Relaxed structures from a DFT study of the gas-phase silylation IrCl3 + SiH4 → Ir(SiH3)Cl2 + HCl

They can include metastable forms and fragments. Learned potentials proposed many of the starting structures.

An intermediate (3 Cl, 4 H, 1 Ir and 1 Si atoms, triplet), relaxed in ωB97X-D3(BJ):
9
pbc="F F F"
Ir 0.161 0.13 1.214
Cl 0.487 2.35 0.889
Cl -2.073 0.054 1.421
Cl 2.241 -0.537 1.705
Si -0.186 -0.148 -1.12
H 1.176 -0.251 -1.686
H -0.984 -1.352 -1.437
H -0.888 1.07 -1.568
H 0.067 -1.318 0.582

The reactants' complex (3 Cl, 4 H, 1 Ir and 1 Si atoms, triplet), relaxed in ωB97X-D3(BJ):
9
pbc="F F F"
Ir -0.921 0.747 -0.044
Cl -2.988 1.184 0.772
Cl 0.16 2.02 1.399
Cl -1.632 -0.639 -1.621
Si 0.993 -0.771 0.036
H 0.415 -1.761 0.974
H 2.184 -0.124 0.625
H 0.466 0.758 -0.888
H 1.324 -1.414 -1.253
